Relaxed point defects in SiSTe (P21/c)

Each is one defect in a periodic cell, named by the atoms that it adds and removes. Nearby atoms may have rearranged, and its site needn't be the most stable one. Unless it was free, the lattice is the bulk crystal's, which may come from another functional.

One S vacancy (S15Si16Te16, charge +2), loosely relaxed in r2SCAN+rVV10:
47
Lattice="-7.7065 -7.691 0.6975 7.7065 -7.691 -0.6975 -5.225 0 12.2707" pbc="T T T"
Si -1.012 -0.96 0.207
Te 1.57 -12.363 1.181
Te 4.793 -8.518 1.178
Te 1.416 -4.954 1.169
S -6.696 -8.593 1.63
Te -2.592 -8.294 1.95
S -2.309 -12.329 2.107
S -2.378 -4.775 2.248
Si -0.306 -12.479 2.885
Si -0.37 -4.836 2.972
Si -2.226 -10.494 3.207
Si -2.324 -2.855 3.233
S -0.278 -2.914 3.904
S -0.225 -10.622 3.96
Te 0.283 -6.826 4.36
S 4.07 -6.774 4.602
Te -4.147 -10.674 4.828
Te -7.526 -6.876 4.885
Te -4.126 -3.028 4.982
S -3.597 -6.787 5.25
Si -1.608 -6.767 6.049
Si -3.614 -8.686 6.256
Si -3.593 -0.97 6.322
Si -9.309 -6.725 6.68
S -1.616 -8.661 7.044
Te -1.016 -12.379 7.321
Te 2.303 -8.51 7.402
Te -1.052 -4.75 7.443
S -9.266 -8.615 7.705
Te -5.449 -8.541 7.991
S -4.975 -4.752 8.287
S -4.868 -12.439 8.367
Si -2.832 -12.516 9.055
Si -2.981 -4.895 9.054
Si -4.782 -10.539 9.351
Si -4.902 -2.914 9.391
S -2.761 -10.616 10.064
S -2.898 -3.058 10.163
Te -2.593 -7.009 10.39
S 1.466 -6.799 10.687
Te -10.102 -6.932 11.074
S -6.575 -6.613 11.101
Te -6.741 -3.026 11.125
Te -6.529 -10.644 11.179
Si -4.59 -6.765 11.913
Si -6.246 -8.404 12.262
Si -11.93 -6.746 12.818

One S vacancy (S15Si16Te16), relaxed in r2SCAN+rVV10:
47
Lattice="-7.7065 -7.691 0.6975 7.7065 -7.691 -0.6975 -5.225 0 12.2707" pbc="T T T"
Si 6.674 -8.622 -0.563
Te 4.788 -8.563 1.132
Te 1.636 -12.414 1.27
Te 1.552 -4.989 1.293
S -6.731 -8.609 1.589
Te -2.712 -8.428 1.839
S -2.24 -12.394 2.131
S -2.304 -4.799 2.21
Si -0.252 -12.475 2.939
Si -0.31 -4.84 2.988
Si -2.219 -10.505 3.151
Si -2.305 -2.885 3.189
S -0.286 -2.903 3.913
S -0.235 -10.586 3.959
Te 0.288 -6.809 4.405
S 4.098 -6.777 4.557
Te -4.149 -10.633 4.775
Te -4.138 -3.014 4.92
Te -7.464 -6.847 4.97
S -3.578 -6.742 5.261
Si 4.088 -8.665 5.58
Si -1.597 -6.757 6.082
Si -3.64 -8.657 6.227
Si -9.306 -6.746 6.7
S -1.658 -8.673 7.044
Te -1.056 -12.403 7.35
Te 2.236 -8.566 7.301
Te -1.043 -4.787 7.524
S -9.318 -8.632 7.727
Te -5.523 -8.578 7.9
S -4.914 -12.453 8.332
S -4.946 -4.785 8.316
Si -2.899 -12.499 9.066
Si -2.971 -4.885 9.141
Si -4.877 -10.541 9.306
Si -4.926 -2.908 9.355
S -2.859 -10.577 10.028
S -2.94 -2.994 10.162
Te -2.527 -6.975 10.468
S 1.475 -6.722 10.703
Te -6.798 -2.957 11.045
Te -6.621 -10.573 11.112
Te -10.086 -6.841 11.128
S -6.434 -6.587 11.145
Si -4.501 -6.824 12.059
Si -6.171 -8.401 12.293
Si -11.926 -6.716 12.848

One S vacancy (S15Si16Te16, charge -2), loosely relaxed in r2SCAN+rVV10:
47
Lattice="-7.7065 -7.691 0.6975 7.7065 -7.691 -0.6975 -5.225 0 12.2707" pbc="T T T"
Si -0.598 -8.925 0.447
Si 1.315 -6.974 0.369
Te 4.779 -8.597 1.058
Te 1.431 -12.29 1.22
Te 1.529 -4.429 1.156
S -6.741 -8.582 1.599
Te -2.946 -8.671 1.71
S -2.424 -12.543 2.227
S -2.285 -4.776 2.161
Si -0.417 -12.468 2.936
Si -0.23 -4.707 2.852
Si -2.493 -10.589 3.16
Si -2.34 -2.895 3.157
S -0.481 -10.608 3.972
S -0.369 -2.866 3.976
Te 0.246 -6.822 4.161
S 4.1 -6.746 4.55
Te -4.231 -2.936 4.836
Te -4.299 -10.653 4.921
Te -7.46 -6.785 4.989
S -3.62 -6.765 5.167
Si 4.081 -8.648 5.545
Si -1.6 -6.702 5.893
Si -3.638 -8.634 6.232
Si -9.308 -6.715 6.707
S -1.606 -8.587 6.93
Te 2.24 -8.606 7.266
Te -1.039 -4.704 7.292
Te -1.051 -12.401 7.411
S -9.328 -8.617 7.704
Te -5.45 -8.512 7.984
S -4.907 -12.511 8.285
S -4.835 -4.85 8.353
Si -2.936 -12.481 9.101
Si -2.808 -4.874 9.132
Si -5.021 -10.612 9.317
Si -4.863 -2.947 9.316
S -2.861 -2.907 10.045
S -2.993 -10.587 10.085
Te -2.226 -6.782 10.562
S 1.492 -6.741 10.648
Te -6.899 -10.595 10.884
Te -6.759 -2.995 10.988
Te -10.022 -6.772 11.196
Si 1.462 -8.637 11.655
S -5.895 -6.962 11.728
Si -4.231 -14.373 12.159

One S vacancy (S15Si16Te16, charge -1, atomic moments summing to 0.5 μB), loosely relaxed in r2SCAN+rVV10:
47
Lattice="-7.7065 -7.691 0.6975 7.7065 -7.691 -0.6975 -5.225 0 12.2707" pbc="T T T"
Si 6.676 -8.646 -0.586
Si 0.984 -6.936 0.019
Si -0.798 -8.626 0.223
Te 4.788 -8.582 1.107
Te 1.552 -12.376 1.243
Te 1.555 -4.712 1.233
S -6.735 -8.613 1.587
Te -2.894 -8.54 1.772
S -2.322 -12.457 2.176
S -2.288 -4.791 2.205
Si -0.324 -12.452 2.931
Si -0.259 -4.779 2.933
Si -2.354 -10.53 3.147
Si -2.315 -2.893 3.188
S -0.34 -10.554 3.916
S -0.315 -2.88 3.948
Te 0.277 -6.825 4.289
S 4.098 -6.758 4.555
Te -4.196 -10.663 4.87
Te -4.182 -2.976 4.891
Te -7.456 -6.787 4.99
S -3.6 -6.755 5.226
Si 4.087 -8.651 5.569
Si -1.597 -6.727 5.99
Si -3.632 -8.647 6.242
Si -9.308 -6.723 6.705
S -1.627 -8.617 7.01
Te 2.241 -8.578 7.291
Te -1.049 -12.399 7.386
Te -1.05 -4.726 7.382
S -9.318 -8.62 7.713
Te -5.481 -8.552 7.95
S -4.918 -12.483 8.304
S -4.892 -4.805 8.327
Si -2.924 -12.48 9.078
Si -2.888 -4.865 9.12
Si -4.975 -10.586 9.326
Si -4.897 -2.923 9.341
S -2.945 -10.576 10.056
S -2.898 -2.941 10.098
Te -2.363 -6.866 10.493
S 1.478 -6.744 10.687
Te -6.809 -10.619 10.997
Te -6.781 -2.996 11.026
Te -10.052 -6.797 11.155
S -6.197 -6.768 11.369
Si -11.931 -6.718 12.846

One S vacancy (S15Si16Te16, charge +1, atomic moments summing to 0.6 μB), relaxed in r2SCAN+rVV10:
47
Lattice="-7.7065 -7.691 0.6975 7.7065 -7.691 -0.6975 -5.225 0 12.2707" pbc="T T T"
Si 6.687 -8.641 -0.514
Te 1.597 -12.39 1.222
Te 4.781 -8.552 1.151
Te 1.456 -4.966 1.219
S -6.71 -8.602 1.619
Te -2.658 -8.35 1.894
S -2.279 -12.362 2.107
S -2.362 -4.794 2.246
Si -0.284 -12.476 2.905
Si -0.357 -4.839 2.984
Si -2.228 -10.501 3.168
Si -2.33 -2.87 3.219
S -0.237 -10.599 3.946
S -0.293 -2.906 3.902
Te 0.298 -6.811 4.38
S 4.083 -6.766 4.597
Te -4.148 -10.655 4.792
Te -7.497 -6.853 4.927
Te -4.149 -3.004 4.955
S -3.581 -6.769 5.251
Si -1.596 -6.762 6.06
Si -3.618 -8.677 6.236
Si -3.602 -0.968 6.309
Si -9.303 -6.73 6.692
S -1.627 -8.671 7.034
Te -1.03 -12.391 7.346
Te 2.273 -8.544 7.36
Te -1.04 -4.77 7.478
S -9.284 -8.62 7.714
Te -5.479 -8.565 7.937
S -4.951 -4.771 8.309
S -4.887 -12.446 8.351
Si -2.862 -12.51 9.066
Si -2.963 -4.895 9.097
Si -4.824 -10.539 9.326
Si -4.902 -2.913 9.379
S -2.807 -10.598 10.049
S -2.904 -3.03 10.162
Te -2.553 -6.993 10.438
S 1.471 -6.769 10.702
Te -6.574 -10.612 11.143
Te -10.092 -6.891 11.103
S -6.511 -6.603 11.103
Te -6.752 -3.009 11.102
Si -4.553 -6.795 11.969
Si -6.225 -8.4 12.266
Si -11.925 -6.734 12.835

One S vacancy (S15Si16Te16, charge +1, atomic moments summing to 0.6 μB), relaxed in HSE06:
47
Lattice="-7.7065 -7.691 0.6975 7.7065 -7.691 -0.6975 -5.225 0 12.2707" pbc="T T T"
Si 6.703 -8.65 -0.519
Te 4.807 -8.574 1.124
Te 1.571 -12.411 1.23
Te 1.423 -5.013 1.235
S -6.71 -8.583 1.624
Te -2.596 -8.344 1.89
S -2.269 -12.347 2.103
S -2.364 -4.779 2.241
Si -0.288 -12.485 2.911
Si -0.379 -4.848 2.996
Si -2.217 -10.496 3.159
Si -2.328 -2.864 3.21
S -0.244 -10.613 3.946
S -0.303 -2.924 3.905
Te 0.273 -6.792 4.402
S 4.085 -6.781 4.592
Te -4.128 -10.619 4.768
Te -4.134 -2.979 4.936
Te -7.506 -6.826 4.955
S -3.58 -6.775 5.248
Si -1.61 -6.759 6.067
Si -3.612 -8.675 6.229
Si -3.595 -0.973 6.301
Si -9.314 -6.725 6.695
S -1.632 -8.663 7.028
Te 2.293 -8.565 7.339
Te -1.051 -12.418 7.364
Te -1.065 -4.799 7.491
S -9.29 -8.607 7.714
Te -5.459 -8.58 7.919
S -4.939 -4.764 8.315
S -4.882 -12.433 8.351
Si -2.872 -12.519 9.075
Si -2.968 -4.91 9.111
Si -4.813 -10.531 9.313
Si -4.889 -2.908 9.37
S -2.814 -10.614 10.053
S -2.909 -3.052 10.17
Te -2.57 -6.977 10.472
S 1.474 -6.785 10.706
Te -6.546 -10.596 11.132
Te -10.1 -6.864 11.131
S -6.522 -6.598 11.11
Te -6.718 -2.997 11.091
Si -4.571 -6.78 11.954
Si -6.238 -8.403 12.236
Si -11.932 -6.725 12.84

One S vacancy (S15Si16Te16), relaxed in HSE06:
47
Lattice="-7.7065 -7.691 0.6975 7.7065 -7.691 -0.6975 -5.225 0 12.2707" pbc="T T T"
Si 6.685 -8.631 -0.564
Te 4.813 -8.586 1.112
Te 1.607 -12.438 1.275
Te 1.528 -5.035 1.313
S -6.732 -8.591 1.591
Te -2.679 -8.43 1.812
S -2.237 -12.376 2.129
S -2.306 -4.785 2.211
Si -0.262 -12.484 2.941
Si -0.322 -4.853 2.991
Si -2.207 -10.491 3.135
Si -2.294 -2.88 3.184
S -0.288 -2.926 3.917
S -0.239 -10.602 3.953
Te 0.27 -6.786 4.429
S 4.097 -6.793 4.555
Te -4.12 -10.607 4.752
Te -4.117 -2.986 4.898
Te -7.482 -6.82 4.996
S -3.575 -6.753 5.261
Si -1.606 -6.749 6.087
Si -3.624 -8.662 6.219
Si -3.605 -0.98 6.272
Si -9.319 -6.736 6.702
S -1.655 -8.658 7.044
Te 2.264 -8.583 7.278
Te -1.077 -12.426 7.37
Te -1.069 -4.81 7.542
S -9.315 -8.613 7.725
Te -5.495 -8.593 7.878
S -4.913 -12.436 8.329
S -4.941 -4.768 8.323
Si -2.912 -12.51 9.071
Si -2.981 -4.9 9.156
Si -4.871 -10.533 9.297
Si -4.916 -2.897 9.352
S -2.867 -10.597 10.03
S -2.945 -3.015 10.167
Te -2.55 -6.96 10.505
S 1.47 -6.735 10.713
Te -6.778 -2.937 11.03
Te -6.6 -10.56 11.099
Te -10.1 -6.817 11.151
S -6.445 -6.594 11.153
Si -4.519 -6.818 12.058
Si -4.231 -14.401 12.151
Si -6.165 -8.408 12.272

One S vacancy (S15Si16Te16, charge -1, atomic moments summing to 0.5 μB), relaxed in HSE06:
47
Lattice="-7.7065 -7.691 0.6975 7.7065 -7.691 -0.6975 -5.225 0 12.2707" pbc="T T T"
Si 6.688 -8.646 -0.59
Si 0.976 -6.927 0.034
Si -0.774 -8.647 0.209
Te 4.804 -8.599 1.076
Te 1.536 -4.73 1.245
Te 1.523 -12.396 1.257
S -6.737 -8.591 1.59
Te -2.842 -8.564 1.738
S -2.322 -12.44 2.177
S -2.291 -4.772 2.199
Si -0.336 -12.464 2.937
Si -0.272 -4.787 2.929
Si -2.343 -10.521 3.143
Si -2.308 -2.881 3.176
S -0.342 -10.576 3.922
S -0.322 -2.901 3.949
Te 0.254 -6.79 4.32
S 4.098 -6.772 4.556
Te -4.177 -10.641 4.852
Te -4.16 -2.951 4.87
Te -7.477 -6.77 5.013
S -3.6 -6.773 5.228
Si 4.097 -8.658 5.563
Si -1.61 -6.723 6
Si -3.622 -8.658 6.238
Si -9.32 -6.715 6.711
S -1.627 -8.61 7.003
Te 2.259 -8.597 7.264
Te -1.069 -12.42 7.402
Te -1.077 -4.745 7.397
S -9.319 -8.604 7.714
Te -5.466 -8.573 7.927
S -4.91 -12.463 8.299
S -4.89 -4.789 8.329
Si -2.932 -12.492 9.085
Si -2.901 -4.88 9.132
Si -4.963 -10.576 9.319
Si -4.888 -2.911 9.331
S -2.947 -10.598 10.062
S -2.903 -2.96 10.096
Te -2.382 -6.848 10.536
S 1.474 -6.754 10.683
Te -6.791 -10.594 10.976
Te -6.75 -2.969 11.012
Te -10.07 -6.779 11.184
S -6.194 -6.787 11.381
Si -4.241 -14.398 12.15

One S vacancy (S15Si16Te16, charge -2), relaxed in HSE06:
47
Lattice="-7.7065 -7.691 0.6975 7.7065 -7.691 -0.6975 -5.225 0 12.2707" pbc="T T T"
Si 1.317 -6.974 0.375
Si -0.584 -8.949 0.452
Te 4.784 -8.614 1.018
Te 1.405 -12.316 1.229
Te 1.518 -4.457 1.164
S -6.738 -8.568 1.6
Te -2.921 -8.703 1.659
S -2.417 -12.522 2.229
S -2.282 -4.754 2.162
Si -0.422 -12.475 2.946
Si -0.236 -4.717 2.853
Si -2.332 -2.878 3.148
Si -2.477 -10.573 3.151
S -0.478 -10.62 3.973
S -0.375 -2.885 3.976
Te 0.232 -6.792 4.188
S 4.1 -6.759 4.55
Te -4.212 -2.912 4.821
Te -4.267 -10.638 4.909
Te -7.481 -6.768 5.013
S -3.621 -6.782 5.175
Si 4.088 -8.653 5.54
Si -1.612 -6.698 5.901
Si -3.626 -8.645 6.231
Si -9.321 -6.712 6.711
S -1.605 -8.576 6.928
Te 2.251 -8.626 7.24
Te -1.073 -4.723 7.301
Te -1.068 -12.432 7.425
S -9.332 -8.606 7.704
Te -5.437 -8.546 7.96
S -4.9 -12.484 8.282
S -4.836 -4.824 8.343
Si -2.942 -12.487 9.104
Si -2.822 -4.883 9.131
Si -5.018 -10.602 9.324
Si -4.855 -2.933 9.308
S -2.865 -2.924 10.04
S -2.996 -10.603 10.086
Te -2.241 -6.752 10.596
S 1.49 -6.755 10.651
Te -6.896 -10.555 10.885
Te -6.731 -2.962 10.976
Te -10.04 -6.747 11.225
Si 1.475 -8.64 11.657
S -5.889 -6.994 11.74
Si -4.245 -14.371 12.162

One S vacancy (S15Si16Te16, charge +2), relaxed in HSE06:
47
Lattice="-7.7065 -7.691 0.6975 7.7065 -7.691 -0.6975 -5.225 0 12.2707" pbc="T T T"
Si -1 -0.965 0.203
Te 1.526 -12.374 1.177
Te 4.816 -8.551 1.151
Te 1.384 -5.009 1.185
S -6.699 -8.574 1.637
Te -2.515 -8.281 1.956
S -2.296 -12.314 2.097
S -2.38 -4.763 2.242
Si -0.312 -12.486 2.893
Si -0.391 -4.847 2.979
Si -2.222 -10.489 3.192
Si -2.326 -2.853 3.226
S -0.292 -2.932 3.9
S -0.241 -10.631 3.957
Te 0.25 -6.815 4.37
S 4.078 -6.785 4.603
Te -4.13 -10.634 4.801
Te -7.54 -6.849 4.906
Te -4.116 -2.995 4.966
S -3.596 -6.791 5.249
Si -1.621 -6.762 6.054
Si -3.605 -8.684 6.246
Si -3.58 -0.974 6.315
Si -9.314 -6.717 6.684
S -1.619 -8.654 7.034
Te -1.03 -12.406 7.345
Te 2.335 -8.527 7.389
Te -1.081 -4.778 7.453
S -9.266 -8.598 7.706
Te -5.42 -8.559 7.979
S -4.958 -4.744 8.295
S -4.86 -12.426 8.362
Si -2.839 -12.525 9.063
Si -2.983 -4.912 9.071
Si -4.769 -10.535 9.338
Si -4.887 -2.909 9.386
S -2.769 -10.636 10.071
S -2.902 -3.082 10.174
Te -2.614 -6.997 10.432
S 1.471 -6.809 10.694
Te -10.114 -6.912 11.095
S -6.591 -6.612 11.105
Te -6.711 -3.01 11.116
Te -6.49 -10.635 11.181
Si -4.615 -6.747 11.896
Si -6.267 -8.409 12.233
Si -11.936 -6.737 12.824
